Relaxed structures from a DFT study of Al at the coincidence interface of Mo(001) with TiN(001)

They can include metastable forms and reference structures, such as a clean host or a free molecule. Learned potentials proposed many of the starting structures, and made any amorphous part.

A periodic cell (1 Al and 127 Mo atoms), relaxed in r2SCAN:
128
Lattice="12.6031 0 0 0 12.6031 0 0 0 12.6031" pbc="T T T"
Al 0 0.001 -0.001
Mo 3.109 0.001 0
Mo 6.301 0.001 0
Mo 9.493 0.001 -0.001
Mo -0.001 3.11 0
Mo 6.301 3.15 0
Mo 3.154 3.155 -0.001
Mo 9.448 3.155 0
Mo 0 6.302 0
Mo 3.149 6.302 0
Mo 6.301 6.302 0
Mo 9.453 6.302 0
Mo 3.155 9.449 -0.001
Mo 9.448 9.449 0
Mo 0 9.494 0
Mo 6.302 9.454 0
Mo 1.592 1.593 1.592
Mo 4.728 1.575 1.573
Mo 7.873 1.575 1.574
Mo 11.01 1.595 1.593
Mo 1.574 4.729 1.573
Mo 4.724 4.726 1.575
Mo 7.879 4.725 1.574
Mo 11.03 4.73 1.573
Mo 1.573 7.875 1.573
Mo 4.724 7.879 1.575
Mo 7.879 7.88 1.575
Mo 11.028 7.875 1.574
Mo 1.594 11.011 1.592
Mo 4.729 11.031 1.572
Mo 7.874 11.03 1.573
Mo 11.009 11.01 1.594
Mo -0.001 0.001 3.109
Mo 6.301 0.001 3.148
Mo 3.148 3.15 3.148
Mo 6.301 3.15 3.148
Mo 9.454 3.15 3.149
Mo 0 6.302 3.148
Mo 3.148 6.303 3.148
Mo 9.455 6.302 3.148
Mo 3.149 9.455 3.148
Mo 6.301 9.455 3.148
Mo 9.454 9.455 3.149
Mo 3.155 0.001 3.155
Mo 9.447 0.001 3.154
Mo 0 3.155 3.154
Mo 6.301 6.302 3.155
Mo 0 9.449 3.154
Mo 1.573 1.575 4.728
Mo 4.724 1.576 4.723
Mo 7.879 1.576 4.724
Mo 11.029 1.575 4.728
Mo 1.575 4.725 4.723
Mo 4.727 4.729 4.727
Mo 7.875 4.728 4.727
Mo 11.027 4.725 4.723
Mo 1.576 7.88 4.724
Mo 4.727 7.876 4.727
Mo 7.876 7.877 4.727
Mo 11.028 7.879 4.723
Mo 1.573 11.03 4.729
Mo 4.724 11.028 4.723
Mo 7.879 11.029 4.724
Mo 11.029 11.03 4.729
Mo 0 0.001 6.301
Mo 3.148 0 6.302
Mo 6.301 0 6.301
Mo 9.455 0.001 6.301
Mo 0 3.15 6.301
Mo 3.148 3.149 6.301
Mo 9.454 3.149 6.301
Mo 6.301 3.157 6.301
Mo 0 6.302 6.301
Mo 3.156 6.302 6.301
Mo 6.301 6.302 6.301
Mo 9.447 6.302 6.302
Mo 6.302 9.447 6.301
Mo 0 9.455 6.301
Mo 3.148 9.455 6.301
Mo 9.454 9.455 6.301
Mo 1.573 1.574 7.873
Mo 4.724 1.575 7.878
Mo 7.879 1.576 7.879
Mo 11.029 1.574 7.873
Mo 1.574 4.725 7.879
Mo 4.727 4.727 7.876
Mo 7.875 4.728 7.875
Mo 11.027 4.724 7.879
Mo 1.575 7.879 7.879
Mo 4.728 7.876 7.875
Mo 7.876 7.875 7.875
Mo 11.028 7.879 7.879
Mo 1.573 11.029 7.874
Mo 4.724 11.028 7.879
Mo 7.879 11.028 7.879
Mo 11.03 11.03 7.874
Mo 3.155 0 9.448
Mo 9.448 0.001 9.447
Mo -0.001 3.155 9.448
Mo 6.301 6.302 9.448
Mo -0.001 9.449 9.448
Mo 0 0 9.494
Mo 6.301 0.001 9.455
Mo 3.148 3.149 9.454
Mo 6.301 3.149 9.454
Mo 9.454 3.149 9.454
Mo -0.001 6.302 9.454
Mo 3.147 6.302 9.454
Mo 9.454 6.302 9.455
Mo 3.149 9.454 9.453
Mo 6.301 9.455 9.454
Mo 9.454 9.454 9.454
Mo 1.593 1.594 11.008
Mo 4.729 1.574 11.029
Mo 7.873 1.573 11.03
Mo 11.008 1.593 11.01
Mo 1.574 4.729 11.028
Mo 4.723 4.724 11.028
Mo 7.878 4.725 11.027
Mo 11.029 4.729 11.03
Mo 1.573 7.874 11.029
Mo 4.724 7.879 11.028
Mo 7.879 7.878 11.027
Mo 11.029 7.875 11.03
Mo 1.593 11.009 11.009
Mo 4.729 11.03 11.028
Mo 7.874 11.029 11.029
Mo 11.01 11.011 11.01

A periodic cell (1 Al and 128 Mo atoms), relaxed in r2SCAN:
129
Lattice="12.6031 0 0 0 12.6031 0 0 0 12.6031" pbc="T T T"
Al 7.376 5.237 1.074
Mo 11.048 1.554 1.521
Mo 4.681 4.755 1.543
Mo 7.848 7.923 1.543
Mo 7.874 1.517 1.568
Mo 1.579 1.582 1.559
Mo 4.712 1.589 1.556
Mo 1.576 4.736 1.559
Mo 11.079 4.728 1.564
Mo 1.55 7.889 1.556
Mo 4.669 7.934 1.556
Mo 11.014 7.89 1.554
Mo 1.564 11.038 1.558
Mo 7.866 11.026 1.56
Mo 11.02 11.023 1.56
Mo 4.713 11.053 1.555
Mo 8.666 3.928 2.351
Mo 3.155 0.01 3.132
Mo 6.288 0.003 3.136
Mo 0.042 3.146 3.146
Mo 3.135 3.162 3.135
Mo 6.225 3.164 3.135
Mo 3.125 6.317 3.126
Mo 6.264 6.342 3.132
Mo 12.6 6.314 3.132
Mo 9.438 6.374 3.129
Mo 12.593 9.448 3.132
Mo 3.139 9.463 3.13
Mo 6.285 9.478 3.124
Mo 9.443 9.467 3.134
Mo 0.033 12.569 3.124
Mo 9.457 12.56 3.149
Mo 9.964 2.641 3.664
Mo 1.623 1.569 4.725
Mo 4.715 1.585 4.711
Mo 7.826 1.551 4.745
Mo 1.58 4.735 4.713
Mo 4.711 4.738 4.71
Mo 11.05 4.78 4.74
Mo 1.568 7.879 4.706
Mo 4.717 7.884 4.695
Mo 7.862 7.89 4.707
Mo 11.017 7.887 4.709
Mo 1.591 11.012 4.715
Mo 4.723 11.032 4.704
Mo 7.867 11.022 4.714
Mo 11.033 10.978 4.725
Mo 7.873 4.729 4.77
Mo 11.296 1.302 4.985
Mo 3.164 0.001 6.293
Mo 6.289 0.013 6.282
Mo 9.454 3.147 6.338
Mo 0.03 3.168 6.324
Mo 3.153 3.163 6.285
Mo 6.287 3.162 6.295
Mo 3.139 6.312 6.276
Mo 6.289 6.314 6.27
Mo 9.441 6.315 6.291
Mo 12.588 6.313 6.281
Mo 9.439 9.448 6.285
Mo 12.6 9.439 6.294
Mo 3.145 9.458 6.278
Mo 6.29 9.463 6.274
Mo 9.434 12.569 6.327
Mo 0.085 12.517 6.381
Mo 4.713 4.74 7.848
Mo 4.708 7.895 7.834
Mo 7.862 7.889 7.846
Mo 1.59 1.579 7.885
Mo 4.722 1.591 7.865
Mo 7.866 1.581 7.877
Mo 11.031 1.569 7.917
Mo 1.563 4.734 7.86
Mo 7.865 4.737 7.871
Mo 11.02 4.735 7.875
Mo 1.559 7.877 7.856
Mo 11.012 7.88 7.865
Mo 1.594 11.01 7.889
Mo 4.726 11.043 7.856
Mo 7.867 11.038 7.861
Mo 11.024 11.011 7.886
Mo 3.144 0.017 9.44
Mo 6.29 0.021 9.437
Mo 3.138 3.166 9.434
Mo 6.286 3.171 9.424
Mo 9.441 3.161 9.43
Mo 12.592 3.163 9.448
Mo 3.115 6.319 9.413
Mo 6.272 6.332 9.383
Mo 9.432 6.318 9.421
Mo 12.581 6.313 9.435
Mo 3.122 9.479 9.418
Mo 6.283 9.487 9.413
Mo 9.436 9.464 9.435
Mo 12.584 9.458 9.44
Mo 9.439 0.009 9.451
Mo 12.602 0.002 9.46
Mo 4.641 7.96 10.938
Mo 1.57 1.591 11.017
Mo 4.718 1.603 11.015
Mo 7.862 1.586 11.009
Mo 11.018 1.584 11.008
Mo 1.55 4.74 11.009
Mo 4.669 4.74 10.966
Mo 11.015 4.739 11.005
Mo 7.848 4.753 10.977
Mo 1.537 7.895 11.005
Mo 7.862 7.933 10.967
Mo 11 7.883 11.014
Mo 1.559 11.043 11.022
Mo 11.01 11.033 11.019
Mo 4.706 11.064 11.004
Mo 7.862 11.051 11.009
Mo 6.055 6.545 12.355
Mo 9.443 3.162 12.518
Mo 3.14 0.023 12.586
Mo 6.289 0.027 12.586
Mo 9.441 0.002 12.585
Mo 12.589 0.014 12.584
Mo 3.127 3.171 12.582
Mo 6.27 3.17 12.566
Mo 12.601 3.161 12.582
Mo 3.085 6.331 12.569
Mo 9.436 6.338 12.559
Mo 12.576 6.313 12.584
Mo 3.115 9.487 12.581
Mo 6.272 9.517 12.569
Mo 9.432 9.476 12.581
Mo 12.58 9.462 12.586

A periodic cell (128 Mo atoms), relaxed in r2SCAN:
128
Lattice="12.6031 0 0 0 12.6031 0 0 0 12.6031" pbc="T T T"
Mo 1.574 1.575 1.569
Mo 4.725 1.576 1.569
Mo 7.876 1.576 1.569
Mo 11.027 1.576 1.569
Mo 1.574 4.726 1.569
Mo 4.725 4.726 1.569
Mo 7.876 4.726 1.569
Mo 11.027 4.726 1.569
Mo 1.574 7.877 1.569
Mo 4.725 7.877 1.569
Mo 7.876 7.877 1.569
Mo 11.027 7.877 1.569
Mo 1.575 11.027 1.569
Mo 4.725 11.028 1.569
Mo 7.876 11.028 1.569
Mo 11.027 11.028 1.569
Mo -0.001 0 3.144
Mo 3.15 0 3.145
Mo 6.301 0 3.144
Mo 9.451 0 3.144
Mo -0.001 3.151 3.144
Mo 3.15 3.151 3.144
Mo 6.3 3.151 3.144
Mo 9.451 3.151 3.144
Mo -0.001 6.301 3.144
Mo 3.15 6.301 3.144
Mo 6.3 6.302 3.144
Mo 9.451 6.302 3.144
Mo -0.001 9.452 3.145
Mo 3.15 9.452 3.144
Mo 6.301 9.453 3.144
Mo 9.451 9.452 3.144
Mo 1.575 1.576 4.72
Mo 4.725 1.575 4.72
Mo 7.876 1.576 4.72
Mo 11.027 1.575 4.72
Mo 1.574 4.726 4.72
Mo 4.725 4.726 4.72
Mo 7.876 4.726 4.72
Mo 11.027 4.726 4.72
Mo 1.575 7.877 4.72
Mo 4.725 7.877 4.72
Mo 7.876 7.877 4.72
Mo 11.027 7.877 4.72
Mo 1.574 11.028 4.72
Mo 4.725 11.027 4.72
Mo 7.876 11.028 4.72
Mo 11.027 11.027 4.72
Mo -0.001 0 6.295
Mo 3.15 0 6.295
Mo 6.301 0 6.295
Mo 9.451 0 6.295
Mo -0.001 3.151 6.295
Mo 3.15 3.151 6.295
Mo 6.301 3.151 6.295
Mo 9.451 3.151 6.295
Mo -0.001 6.301 6.295
Mo 3.15 6.301 6.295
Mo 6.301 6.301 6.295
Mo 9.451 6.301 6.295
Mo -0.001 9.452 6.295
Mo 3.15 9.452 6.295
Mo 6.301 9.452 6.295
Mo 9.451 9.452 6.295
Mo 1.574 1.575 7.87
Mo 4.725 1.576 7.871
Mo 7.876 1.575 7.87
Mo 11.027 1.576 7.871
Mo 1.575 4.726 7.871
Mo 4.725 4.726 7.87
Mo 7.876 4.726 7.87
Mo 11.027 4.726 7.87
Mo 1.574 7.877 7.87
Mo 4.725 7.877 7.871
Mo 7.876 7.877 7.87
Mo 11.027 7.877 7.871
Mo 1.574 11.028 7.871
Mo 4.725 11.028 7.87
Mo 7.876 11.027 7.871
Mo 11.027 11.028 7.87
Mo -0.001 0 9.446
Mo 3.15 0 9.446
Mo 6.301 0 9.446
Mo 9.451 0 9.446
Mo -0.001 3.151 9.446
Mo 3.15 3.151 9.446
Mo 6.301 3.151 9.446
Mo 9.451 3.151 9.446
Mo -0.001 6.301 9.446
Mo 3.15 6.301 9.446
Mo 6.301 6.302 9.446
Mo 9.451 6.301 9.446
Mo -0.001 9.452 9.446
Mo 3.15 9.452 9.446
Mo 6.301 9.452 9.446
Mo 9.451 9.452 9.446
Mo 1.575 1.576 11.021
Mo 4.725 1.575 11.021
Mo 7.876 1.576 11.021
Mo 11.027 1.575 11.021
Mo 1.574 4.726 11.021
Mo 4.725 4.726 11.021
Mo 7.876 4.726 11.021
Mo 11.027 4.726 11.021
Mo 1.574 7.877 11.021
Mo 4.725 7.877 11.021
Mo 7.876 7.877 11.021
Mo 11.027 7.877 11.021
Mo 1.574 11.028 11.021
Mo 4.725 11.028 11.021
Mo 7.876 11.028 11.021
Mo 11.027 11.027 11.021
Mo -0.001 0 12.597
Mo 3.15 0 12.597
Mo 6.301 0 12.597
Mo 9.451 0 12.597
Mo -0.001 3.151 12.597
Mo 3.15 3.151 12.597
Mo 6.3 3.151 12.597
Mo 9.451 3.151 12.596
Mo -0.001 6.301 12.597
Mo 3.15 6.302 12.597
Mo 6.3 6.302 12.596
Mo 9.451 6.302 12.597
Mo -0.001 9.452 12.597
Mo 3.15 9.452 12.597
Mo 6.301 9.452 12.597
Mo 9.451 9.453 12.597

A periodic cell (1 Al, 73 Mo, 36 N and 36 Ti atoms), relaxed in r2SCAN with the first 26 atoms held:
146
Lattice="6.3013 6.3013 0 -6.3013 6.3013 0 -0.3913 -0.3913 23.6406" pbc="T T T"
Ti 0.128 2.231 19.224
N -2.032 6.373 19.151
Ti 2.118 4.221 19.257
N -4.114 4.291 19.339
Ti 0.077 6.375 19.267
Ti -2.03 8.482 19.267
Ti 2.101 8.51 19.252
Ti 0.106 10.506 19.252
Ti -2.035 4.213 19.351
N 0.045 4.298 19.352
N 4.235 4.281 19.358
N 2.178 6.338 19.358
Ti -4.191 6.37 19.351
Ti 4.269 6.372 19.354
N 0.043 8.448 19.354
N -4.107 8.45 19.352
N 0.029 0.049 19.465
N -2.054 2.132 19.465
Mo -3.588 4.816 21.495
Mo -0.289 4.812 21.5
Mo 2.977 5.08 21.509
Mo -3.592 8.115 21.5
Mo -0.277 8.128 21.508
Mo -0.518 1.585 21.584
Mo 3.044 7.966 21.555
Mo -0.438 11.449 21.555
Mo 0.068 2.171 0.99
Mo -3.087 5.319 0.979
Mo 0.055 5.321 0.972
Mo 3.194 5.298 0.98
Mo -3.082 8.46 0.974
Mo 0.048 8.453 0.974
Mo 3.192 8.47 0.995
Mo 0.065 11.597 0.994
Mo -1.519 3.745 2.528
Mo 1.634 3.737 2.519
Mo -4.662 6.886 2.527
Mo -1.517 6.888 2.502
Mo 1.626 6.884 2.519
Mo -1.519 10.031 2.52
Mo 1.631 10.036 2.527
Mo 4.782 6.886 2.574
Mo 0.058 2.164 4.116
Mo -3.093 5.312 4.14
Mo 0.057 5.321 4.13
Mo 3.205 5.309 4.14
Mo -3.087 8.462 4.132
Mo 0.055 8.461 4.144
Mo 3.199 8.463 4.139
Mo 0.058 11.604 4.139
Mo -1.526 3.744 5.674
Mo 1.641 3.746 5.672
Mo -4.663 6.88 5.673
Mo -1.519 6.887 5.682
Mo 1.635 6.886 5.685
Mo 4.773 6.878 5.689
Mo -1.519 10.04 5.686
Mo 1.633 10.039 5.688
Mo 0.058 2.162 7.189
Mo -3.092 5.313 7.298
Mo 0.057 5.346 7.278
Mo 3.207 5.31 7.295
Mo -3.058 8.463 7.279
Mo 0.056 8.461 7.266
Mo 3.174 8.463 7.277
Mo 0.057 11.58 7.278
Mo -1.391 3.611 8.753
Mo 1.509 3.613 8.753
Mo 1.719 6.801 8.848
Mo -4.794 7.012 8.752
Mo 4.91 7.013 8.758
Mo 1.721 10.124 8.847
Mo -1.602 6.801 8.851
Mo -1.605 10.126 8.851
Al 0.057 8.464 10.018
Mo 0.061 2.159 10.56
Mo 0.066 5.779 10.711
Mo -2.635 8.467 10.706
Mo 2.735 8.463 10.719
Mo 0.06 11.144 10.718
Mo -2.177 4.389 10.991
Mo 2.291 4.397 10.992
Mo -4.015 6.228 10.991
Mo 4.13 6.236 10.998
Ti 0.062 8.466 12.697
N 0.059 6.345 12.829
N -2.061 8.464 12.825
N 2.178 8.462 12.845
N 0.057 10.583 12.843
N 0.056 2.159 12.888
Ti 0.057 0.117 12.983
Ti -1.987 2.161 12.984
Ti 2.103 2.165 12.986
Ti -4.187 4.217 13.015
Ti 0.06 4.205 12.983
N -2.042 4.262 13.025
N 2.159 4.263 13.033
N -4.144 6.363 13.025
Ti -1.997 6.407 13
Ti 2.116 6.406 13.014
N 4.261 6.364 13.039
Ti -1.999 10.522 13.012
N -2.045 6.361 15.044
Ti 0.06 6.382 15.036
Ti -2.022 8.466 15.035
N 0.059 8.464 15.001
N -2.051 2.162 15.09
Ti 0.058 2.162 15.127
N -4.14 4.264 15.073
Ti -2.04 4.258 15.055
N 0.057 4.271 15.077
Ti 2.156 4.26 15.074
N 4.26 4.265 15.073
N -6.243 6.354 15.091
Ti -4.147 6.363 15.055
N 2.162 6.364 15.073
Ti 4.263 6.366 15.076
N -4.134 8.461 15.077
Ti 2.141 8.464 15.062
Ti 0.058 10.545 15.06
Ti 0.041 0.057 17.246
Ti -2.047 2.144 17.246
N 0.056 2.16 17.195
N -2.044 4.25 17.209
Ti -4.127 4.279 17.182
Ti 0.039 4.282 17.198
N 2.159 4.263 17.187
Ti 4.26 4.287 17.199
N -4.155 6.361 17.209
Ti -2.048 6.356 17.185
N 0.065 6.365 17.176
Ti 2.182 6.363 17.199
N 4.262 6.367 17.229
Ti -4.123 8.444 17.198
N -2.04 8.471 17.175
Ti 0.046 8.452 17.196
N 2.16 8.464 17.179
N 0.059 10.564 17.179
Mo -1.912 6.494 22.942
Mo 1.241 3.345 22.989
Mo -1.909 3.368 23.027
Mo -5.038 6.497 23.026
Mo 1.222 6.499 22.984
Mo -1.906 9.628 22.985
Mo 1.233 9.637 22.994
Mo 4.384 6.488 23.175

A periodic cell (1 Al, 73 Mo, 36 N and 36 Ti atoms), relaxed in r2SCAN with the first 26 atoms held:
146
Lattice="6.3013 6.3013 0 -6.3013 6.3013 0 -0.3913 -0.3913 23.6406" pbc="T T T"
Ti 0.128 2.231 19.224
N -2.032 6.373 19.151
Ti 2.118 4.221 19.257
N -4.114 4.291 19.339
Ti 0.077 6.375 19.267
Ti -2.03 8.482 19.267
Ti 2.101 8.51 19.252
Ti 0.106 10.506 19.252
Ti -2.035 4.213 19.351
N 0.045 4.298 19.352
N 4.235 4.281 19.358
N 2.178 6.338 19.358
Ti -4.191 6.37 19.351
Ti 4.269 6.372 19.354
N 0.043 8.448 19.354
N -4.107 8.45 19.352
N 0.029 0.049 19.465
N -2.054 2.132 19.465
Mo -3.588 4.816 21.495
Mo -0.289 4.812 21.5
Mo 2.977 5.08 21.509
Mo -3.592 8.115 21.5
Mo -0.277 8.128 21.508
Mo -0.518 1.585 21.584
Mo 3.044 7.966 21.555
Mo -0.438 11.449 21.555
Mo 0.091 2.171 0.986
Mo -3.065 5.318 0.974
Mo 0.077 5.322 0.971
Mo 3.216 5.296 0.977
Mo -3.058 8.458 0.97
Mo 0.071 8.453 0.972
Mo 3.211 8.469 0.993
Mo 0.086 11.595 0.993
Mo -1.488 3.745 2.519
Mo 1.665 3.736 2.514
Mo -4.631 6.885 2.522
Mo -1.487 6.887 2.507
Mo 1.656 6.884 2.523
Mo -1.488 10.029 2.525
Mo 1.662 10.035 2.532
Mo 4.813 6.883 2.566
Mo 0.098 2.161 4.104
Mo -3.052 5.312 4.126
Mo 0.098 5.32 4.127
Mo 3.247 5.307 4.126
Mo -3.044 8.461 4.125
Mo 0.098 8.46 4.136
Mo 3.241 8.462 4.137
Mo 0.1 11.602 4.135
Mo -1.473 3.747 5.648
Mo 1.691 3.744 5.66
Mo -4.612 6.878 5.661
Mo -1.471 6.886 5.695
Mo 1.69 6.884 5.695
Mo 4.826 6.872 5.665
Mo -1.472 10.037 5.698
Mo 1.687 10.037 5.698
Mo 0.121 2.161 7.168
Mo -3.036 5.322 7.277
Mo 3.263 5.299 7.275
Mo 0.114 5.358 7.278
Mo -2.992 8.462 7.276
Mo 0.115 8.46 7.26
Mo 3.247 8.46 7.265
Mo 0.114 11.566 7.278
Mo 1.573 3.607 8.733
Mo -1.318 3.667 8.7
Mo -4.728 7.017 8.732
Mo 4.984 6.954 8.704
Mo -1.521 6.845 8.893
Mo 1.823 6.764 8.879
Mo -1.525 10.081 8.893
Mo 1.826 10.161 8.879
Mo 0.279 8.466 9.991
Al 3.32 8.461 10.248
Mo 0.092 2.158 10.543
Mo 0.07 5.707 10.669
Mo -2.657 8.465 10.658
Mo 0.064 11.225 10.664
Mo 2.292 4.37 11.005
Mo -2.138 4.479 10.985
Mo 4.162 6.144 10.993
Mo -4.013 6.251 11.004
Ti 0.025 8.464 12.686
N 0.047 6.341 12.834
N -2.074 8.463 12.829
N 0.044 10.585 12.849
Ti -2.082 2.161 12.916
N 0.027 2.158 12.886
Ti 0.04 0.124 12.981
Ti 2.094 2.163 12.989
Ti -4.208 4.17 12.985
Ti 0.043 4.195 12.984
N -2.065 4.258 13.006
N 2.144 4.259 13.032
N -4.158 6.364 13.024
Ti -1.999 6.413 13.002
N 4.237 6.366 13.018
Ti 2.096 6.453 12.986
N 2.11 8.46 13.016
Ti -1.999 10.515 13.013
Ti -2.059 4.243 15.033
Ti -4.162 6.365 15.045
N -2.057 6.353 15.044
Ti 0.05 6.381 15.041
Ti -2.038 8.466 15.049
N 0.038 8.464 15.035
N 0.042 0.053 15.085
N -2.063 2.16 15.078
Ti 0.039 2.162 15.119
N 2.152 2.159 15.077
N -4.157 4.263 15.067
N 0.04 4.271 15.073
Ti 2.14 4.256 15.064
N 4.247 4.272 15.074
N 2.146 6.364 15.068
Ti 4.244 6.378 15.051
Ti 2.12 8.464 15.114
Ti 0.048 10.544 15.066
Ti 0.032 0.06 17.243
N 0.048 2.161 17.189
N -2.052 4.249 17.202
Ti -4.133 4.282 17.194
Ti 0.03 4.28 17.194
N 2.151 4.263 17.186
Ti 4.252 4.289 17.199
N -4.163 6.361 17.209
Ti -2.058 6.355 17.185
N 0.058 6.363 17.18
Ti 2.178 6.363 17.21
N 4.255 6.369 17.221
Ti -4.13 8.442 17.195
N -2.049 8.47 17.181
Ti 0.034 8.45 17.2
N 2.151 8.463 17.204
N 0.051 10.565 17.183
Ti -2.05 2.144 17.26
Mo -1.901 6.493 22.946
Mo 1.255 3.346 22.988
Mo -1.898 3.368 23.023
Mo -5.028 6.496 23.023
Mo 1.23 6.499 22.987
Mo -1.895 9.628 22.988
Mo 1.244 9.635 22.998
Mo 4.392 6.488 23.172

A periodic cell (1 Al, 73 Mo, 36 N and 36 Ti atoms), relaxed in r2SCAN with the first 26 atoms held:
146
Lattice="6.3013 6.3013 0 -6.3013 6.3013 0 -0.3913 -0.3913 23.6406" pbc="T T T"
Ti 0.128 2.231 19.224
N -2.032 6.373 19.151
Ti 2.118 4.221 19.257
N -4.114 4.291 19.339
Ti 0.077 6.375 19.267
Ti -2.03 8.482 19.267
Ti 2.101 8.51 19.252
Ti 0.106 10.506 19.252
Ti -2.035 4.213 19.351
N 0.045 4.298 19.352
N 4.235 4.281 19.358
N 2.178 6.338 19.358
Ti -4.191 6.37 19.351
Ti 4.269 6.372 19.354
N 0.043 8.448 19.354
N -4.107 8.45 19.352
N 0.029 0.049 19.465
N -2.054 2.132 19.465
Mo -3.588 4.816 21.495
Mo -0.289 4.812 21.5
Mo 2.977 5.08 21.509
Mo -3.592 8.115 21.5
Mo -0.277 8.128 21.508
Mo -0.518 1.585 21.584
Mo 3.044 7.966 21.555
Mo -0.438 11.449 21.555
Mo 0.068 2.149 0.987
Mo -3.088 5.295 0.974
Mo 0.055 5.301 0.969
Mo 3.195 5.274 0.975
Mo -3.08 8.435 0.971
Mo 0.048 8.43 0.97
Mo 3.189 8.446 0.993
Mo 0.065 11.573 0.991
Mo -1.521 3.712 2.519
Mo 1.634 3.704 2.51
Mo -4.663 6.851 2.522
Mo -1.518 6.855 2.506
Mo 1.624 6.852 2.522
Mo -1.521 9.997 2.523
Mo 1.629 10.003 2.532
Mo 4.78 6.851 2.569
Mo 0.057 2.12 4.104
Mo -3.097 5.268 4.126
Mo 0.055 5.275 4.128
Mo 3.206 5.266 4.127
Mo -3.086 8.418 4.127
Mo 0.054 8.416 4.135
Mo 3.197 8.418 4.136
Mo 0.056 11.559 4.133
Mo -1.531 3.688 5.647
Mo 1.643 3.689 5.646
Mo -4.665 6.825 5.661
Mo -1.522 6.829 5.692
Mo 1.633 6.828 5.694
Mo 4.771 6.824 5.678
Mo -1.519 9.989 5.698
Mo 1.63 9.986 5.7
Mo 0.056 2.095 7.169
Mo -3.104 5.254 7.277
Mo 0.056 5.27 7.267
Mo 3.216 5.251 7.275
Mo -3.048 8.403 7.277
Mo 0.054 8.397 7.259
Mo 3.16 8.402 7.277
Mo 0.057 11.51 7.277
Mo -1.451 3.537 8.698
Mo 1.565 3.536 8.699
Mo -4.797 6.946 8.733
Mo 4.912 6.947 8.738
Mo -1.636 6.698 8.88
Mo 1.75 6.696 8.878
Mo -1.564 10.042 8.893
Mo 1.676 10.041 8.888
Mo 0.058 8.253 9.994
Al 0.057 5.198 10.246
Mo 0.053 2.115 10.539
Mo -2.709 8.455 10.659
Mo 2.818 8.454 10.662
Mo 0.06 11.167 10.662
Mo -2.264 4.353 10.985
Mo 2.381 4.357 10.986
Mo -4.038 6.222 11.005
Mo 4.153 6.227 11.011
Ti 0.06 8.498 12.688
N -2.063 8.474 12.833
N 2.181 8.472 12.847
N 0.057 10.594 12.849
N 0.056 2.185 12.884
Ti 0.061 4.295 12.923
Ti 0.057 0.124 12.986
Ti -1.98 2.176 12.981
Ti 2.094 2.179 12.984
Ti -4.194 4.215 13.015
N -2.039 4.283 13.005
N 2.155 4.284 13.013
N -4.146 6.375 13.024
Ti -1.949 6.427 12.975
N 0.06 6.414 12.999
Ti 2.07 6.426 12.983
N 4.263 6.376 13.036
Ti -1.993 10.519 13.012
Ti -2.027 4.275 15.032
Ti -4.152 6.376 15.046
N -2.043 6.375 15.038
Ti -2.021 8.474 15.041
N 0.06 8.484 15.033
N 0.058 0.067 15.09
N -2.05 2.175 15.085
Ti 0.058 2.181 15.12
N 2.168 2.174 15.071
N -4.134 4.275 15.073
N 0.057 4.281 15.064
Ti 2.143 4.277 15.051
N 4.254 4.276 15.073
Ti 0.063 6.399 15.092
N 2.161 6.377 15.067
Ti 4.266 6.379 15.065
Ti 2.138 8.473 15.066
Ti 0.059 10.558 15.074
Ti 0.04 0.064 17.244
Ti -2.046 2.15 17.243
N 0.056 2.167 17.188
Ti -4.124 4.286 17.182
N -2.043 4.257 17.202
Ti 0.039 4.285 17.211
N 2.158 4.27 17.18
Ti 4.258 4.296 17.198
N -4.155 6.368 17.208
Ti -2.053 6.361 17.194
N 0.065 6.372 17.2
Ti 2.189 6.37 17.211
N 4.264 6.374 17.227
Ti -4.124 8.452 17.194
N -2.041 8.477 17.181
Ti 0.046 8.46 17.2
N 2.161 8.47 17.183
N 0.059 10.572 17.184
Mo -1.912 6.481 22.944
Mo 1.24 3.334 22.985
Mo -1.909 3.358 23.024
Mo -5.038 6.485 23.024
Mo 1.221 6.487 22.985
Mo -1.907 9.616 22.986
Mo 1.232 9.624 22.997
Mo 4.383 6.476 23.174
